Relaxed structures: Fm-3m PbS(100) on F-43m CdTe(100)

5 cells of PbS(100) on 4 of CdTe(100), with [031] along [01-1]; the film is strained by −1.8% and −1.8% in the plane and +0.7% along its normal. The learned potential PET-MAD placed the film on the substrate, for up to three pairs of terminations. DFT then relaxed up to 6 Å on each side of the interface, with the rest of the substrate held and the rest of the film rigid, and the same atoms of each slab alone.

The interface (28 Cd, 40 Pb, 40 S and 28 Te atoms), relaxed in r2SCAN+rVV10:
136
Lattice="0 9.2304 0 -9.2304 0 0 0 0 57.6" pbc="T T F"
Cd -6.926 2.304 6.82
Cd -2.311 6.919 6.82
Te -4.296 2.308 6.852
Te -0.323 2.311 6.856
Te -8.912 6.923 6.852
Te -4.938 6.926 6.856
Cd -4.615 0.003 8.536
Cd 0 0.001 8.532
Cd -4.615 4.616 8.532
Cd 0 4.618 8.536
Te -6.925 0.015 10.182
Te -6.922 4.602 10.182
Te -2.309 4.63 10.182
Te -2.307 9.217 10.182
Cd -6.923 2.308 11.807
Cd -2.308 2.308 11.807
Cd -6.923 6.923 11.807
Cd -2.308 6.923 11.807
Te -4.615 2.308 13.439
Te 0 2.308 13.439
Te -4.615 6.923 13.439
Te 0 6.923 13.439
Cd -4.615 0 15.071
Cd 0 0 15.071
Cd -4.615 4.615 15.071
Cd 0 4.615 15.071
Te -6.923 0 16.703
Te -2.308 0 16.703
Te -6.923 4.615 16.703
Te -2.308 4.615 16.703
Cd -6.923 2.308 18.334
Cd -2.308 2.308 18.334
Cd -6.923 6.923 18.334
Cd -2.308 6.923 18.334
Te -4.615 2.308 19.966
Te 0 2.308 19.966
Te -4.615 6.923 19.966
Te 0 6.923 19.966
Cd -4.615 0 21.598
Cd 0 0 21.598
Cd -4.615 4.615 21.598
Cd 0 4.615 21.598
Te -6.934 4.607 23.189
Te -6.913 9.214 23.192
Te -2.319 9.217 23.246
Te -2.3 4.644 23.255
Cd -6.949 2.296 24.793
Cd -6.906 6.905 24.818
Cd -2.35 2.313 24.862
Cd -2.3 6.938 24.956
Te -0.007 1.843 26.448
Te -4.687 2.745 26.471
Te -4.669 6.829 26.555
Te -9.14 7.007 26.554
Cd -5.192 0.182 27.27
Cd -8.769 4.401 27.267
S -6.142 0.396 29.735
Pb -8.96 1.308 29.743
Pb -7.065 6.871 29.742
Pb -5.153 3.187 29.766
S -7.968 4.099 29.771
S -2.441 2.241 29.946
Pb -1.635 5.048 29.902
Pb -3.257 8.647 29.928
S -0.593 7.783 30.042
S -4.297 5.929 30.055
S -7.061 6.862 32.63
S -8.888 1.345 32.746
S -1.511 5.014 32.683
S -3.381 8.699 32.708
Pb -6.147 0.408 32.761
Pb -2.441 2.241 32.755
S -5.227 3.139 32.752
Pb -7.975 4.079 32.762
Pb -4.325 5.914 32.807
Pb -0.564 7.799 32.8
S -6.138 0.399 35.81
Pb -8.907 1.322 35.81
S -2.446 2.245 35.81
Pb -5.215 3.168 35.81
S -7.984 4.091 35.81
Pb -1.523 5.014 35.81
S -4.292 5.937 35.81
Pb -7.061 6.86 35.81
S -0.6 7.783 35.81
Pb -3.369 8.706 35.81
Pb -6.138 0.399 38.803
S -8.907 1.322 38.803
Pb -2.446 2.245 38.803
S -5.215 3.168 38.803
Pb -7.984 4.091 38.803
S -1.523 5.014 38.803
Pb -4.292 5.937 38.803
S -7.061 6.86 38.803
Pb -0.6 7.783 38.803
S -3.369 8.706 38.803
S -6.138 0.399 41.797
Pb -8.907 1.322 41.797
S -2.446 2.245 41.797
Pb -5.215 3.168 41.797
S -7.984 4.091 41.797
Pb -1.523 5.014 41.797
S -4.292 5.937 41.797
Pb -7.061 6.86 41.797
S -0.6 7.783 41.797
Pb -3.369 8.706 41.797
Pb -6.138 0.399 44.791
S -8.907 1.322 44.791
Pb -2.446 2.245 44.791
S -5.215 3.168 44.791
Pb -7.984 4.091 44.791
S -1.523 5.014 44.791
Pb -4.292 5.937 44.791
S -7.061 6.86 44.791
Pb -0.6 7.783 44.791
S -3.369 8.706 44.791
Pb -8.904 1.319 47.898
Pb -5.212 3.165 47.898
Pb -1.52 5.011 47.898
Pb -7.058 6.857 47.898
Pb -3.366 8.703 47.898
S -6.133 0.397 47.958
S -2.441 2.243 47.958
S -7.979 4.089 47.958
S -4.287 5.935 47.958
S -0.595 7.781 47.958
S -8.9 1.32 50.688
S -5.208 3.166 50.688
S -1.516 5.012 50.688
S -7.054 6.858 50.688
S -3.362 8.704 50.688
Pb -6.133 0.39 50.761
Pb -2.441 2.236 50.761
Pb -7.979 4.082 50.761
Pb -4.287 5.928 50.761
Pb -0.595 7.774 50.761

The strained slab of Fm-3m PbS(100) alone (40 Pb and 40 S atoms), relaxed in r2SCAN+rVV10:
80
Lattice="0 9.2304 0 -9.2304 0 0 0 0 34.56" pbc="T T F"
Pb -8.912 1.316 6.819
Pb -5.22 3.162 6.819
Pb -1.528 5.008 6.819
Pb -7.066 6.854 6.819
Pb -3.374 8.7 6.819
S -6.141 0.401 6.893
S -2.448 2.247 6.893
S -7.987 4.093 6.893
S -4.295 5.939 6.893
S -0.602 7.785 6.893
S -8.913 1.323 9.622
S -5.22 3.169 9.622
S -1.528 5.015 9.622
S -7.067 6.861 9.622
S -3.374 8.707 9.622
Pb -6.145 0.399 9.681
Pb -2.453 2.245 9.681
Pb -7.991 4.091 9.681
Pb -4.299 5.938 9.681
Pb -0.607 7.784 9.681
S -6.148 0.403 12.79
Pb -8.917 1.325 12.79
S -2.456 2.249 12.79
Pb -5.225 3.172 12.79
S -7.994 4.095 12.79
Pb -1.533 5.018 12.79
S -4.302 5.941 12.79
Pb -7.071 6.864 12.79
S -0.61 7.787 12.79
Pb -3.379 8.71 12.79
Pb -6.148 0.403 15.784
S -8.917 1.325 15.784
Pb -2.456 2.249 15.784
S -5.225 3.172 15.784
Pb -7.994 4.095 15.784
S -1.533 5.018 15.784
Pb -4.302 5.941 15.784
S -7.071 6.864 15.784
Pb -0.61 7.787 15.784
S -3.379 8.71 15.784
S -6.148 0.403 18.777
Pb -8.917 1.325 18.777
S -2.456 2.249 18.777
Pb -5.225 3.172 18.777
S -7.994 4.095 18.777
Pb -1.533 5.018 18.777
S -4.302 5.941 18.777
Pb -7.071 6.864 18.777
S -0.61 7.787 18.777
Pb -3.379 8.71 18.777
Pb -6.148 0.403 21.771
S -8.917 1.325 21.771
Pb -2.456 2.249 21.771
S -5.225 3.172 21.771
Pb -7.994 4.095 21.771
S -1.533 5.018 21.771
Pb -4.302 5.941 21.771
S -7.071 6.864 21.771
Pb -0.61 7.787 21.771
S -3.379 8.71 21.771
S -6.143 0.4 24.938
Pb -8.915 1.323 24.878
S -2.451 2.246 24.938
Pb -5.222 3.169 24.878
S -7.989 4.092 24.938
Pb -1.53 5.015 24.878
S -4.297 5.938 24.938
Pb -7.068 6.861 24.878
S -0.605 7.784 24.938
Pb -3.376 8.707 24.878
Pb -6.143 0.393 27.741
S -8.91 1.324 27.668
Pb -2.451 2.24 27.741
S -5.218 3.17 27.668
Pb -7.989 4.086 27.741
S -1.526 5.016 27.668
Pb -4.297 5.932 27.741
S -7.064 6.862 27.668
Pb -0.605 7.778 27.741
S -3.372 8.708 27.668

The interface (28 Cd, 40 Pb, 40 S and 28 Te atoms), relaxed in r2SCAN+rVV10:
136
Lattice="0 9.2304 0 -9.2304 0 0 0 0 60.48" pbc="T T F"
Te -0.024 2.299 6.533
Te -4.64 6.915 6.533
Cd -9.229 0.595 8.603
Cd -9.217 4.02 8.594
Cd -4.614 5.21 8.603
Cd -4.602 8.635 8.594
Te -6.919 0.006 10.117
Te -2.306 0.007 10.129
Te -6.921 4.622 10.129
Te -2.304 4.622 10.117
Cd -6.899 2.311 11.773
Cd -2.329 2.32 11.775
Cd -6.945 6.935 11.775
Cd -2.283 6.926 11.773
Te -4.615 2.308 13.395
Te 0 2.308 13.395
Te -4.615 6.923 13.395
Te 0 6.923 13.395
Cd -4.615 0 15.027
Cd 0 0 15.027
Cd -4.615 4.615 15.027
Cd 0 4.615 15.027
Te -6.923 0 16.658
Te -2.308 0 16.658
Te -6.923 4.615 16.658
Te -2.308 4.615 16.658
Cd -6.923 2.308 18.29
Cd -2.308 2.308 18.29
Cd -6.923 6.923 18.29
Cd -2.308 6.923 18.29
Te -4.615 2.308 19.922
Te 0 2.308 19.922
Te -4.615 6.923 19.922
Te 0 6.923 19.922
Cd -4.615 0 21.553
Cd 0 0 21.553
Cd -4.615 4.615 21.553
Cd 0 4.615 21.553
Te -6.923 0 23.185
Te -2.308 0 23.185
Te -6.923 4.615 23.185
Te -2.308 4.615 23.185
Cd -6.924 2.329 24.822
Cd -2.275 2.287 24.815
Cd -6.947 6.908 24.799
Cd -2.313 6.945 24.809
Te -0.011 6.729 26.425
Te -4.637 7.066 26.412
Te -9.217 2.122 26.499
Te -4.594 2.432 26.465
Cd -4.019 4.788 27.94
Cd -5.205 0.157 27.991
Cd -0.677 4.38 27.998
Cd -8.636 8.957 27.995
Te -2.326 5.066 30.013
Te -6.894 9.014 30.044
Pb -7.628 1.521 33.038
Pb -3.914 3.347 33.001
S -6.724 4.278 33.038
Pb -0.234 5.191 33.042
Pb -5.797 7.044 33.022
Pb -2.094 8.884 33.045
S -4.863 0.584 33.088
S -1.178 2.415 33.086
S -8.575 7.961 33.106
S -3.047 6.125 33.154
S -3.947 3.347 35.847
S -2.104 8.885 35.849
Pb -4.873 0.582 35.898
S -7.636 1.505 35.893
Pb -1.177 2.423 35.898
Pb -6.708 4.27 35.885
S -0.255 5.193 35.852
Pb -3.029 6.111 35.929
S -5.8 7.04 35.859
Pb -8.557 7.968 35.909
S -4.872 0.579 38.967
Pb -7.641 1.502 38.967
S -1.18 2.425 38.967
Pb -3.949 3.348 38.967
S -6.718 4.271 38.967
Pb -0.257 5.194 38.967
S -3.026 6.117 38.967
Pb -5.795 7.04 38.967
S -8.564 7.963 38.967
Pb -2.103 8.886 38.967
Pb -4.872 0.579 41.961
S -7.641 1.502 41.961
Pb -1.18 2.425 41.961
S -3.949 3.348 41.961
Pb -6.718 4.271 41.961
S -0.257 5.194 41.961
Pb -3.026 6.117 41.961
S -5.795 7.04 41.961
Pb -8.564 7.963 41.961
S -2.103 8.886 41.961
S -4.872 0.579 44.954
Pb -7.641 1.502 44.954
S -1.18 2.425 44.954
Pb -3.949 3.348 44.954
S -6.718 4.271 44.954
Pb -0.257 5.194 44.954
S -3.026 6.117 44.954
Pb -5.795 7.04 44.954
S -8.564 7.963 44.954
Pb -2.103 8.886 44.954
Pb -4.872 0.579 47.948
S -7.641 1.502 47.948
Pb -1.18 2.425 47.948
S -3.949 3.348 47.948
Pb -6.718 4.271 47.948
S -0.257 5.194 47.948
Pb -3.026 6.117 47.948
S -5.795 7.04 47.948
Pb -8.564 7.963 47.948
S -2.103 8.886 47.948
S -4.867 0.576 51.115
Pb -7.638 1.499 51.055
S -1.175 2.422 51.115
Pb -3.946 3.345 51.055
S -6.713 4.268 51.115
Pb -0.254 5.191 51.055
S -3.021 6.114 51.115
Pb -5.792 7.037 51.055
S -8.559 7.961 51.115
Pb -2.1 8.883 51.055
S -7.634 1.5 53.845
S -3.941 3.346 53.845
S -0.249 5.192 53.845
S -5.788 7.038 53.845
S -2.095 8.884 53.845
Pb -4.867 0.57 53.918
Pb -1.175 2.416 53.918
Pb -6.713 4.262 53.918
Pb -3.021 6.108 53.918
Pb -8.559 7.954 53.918
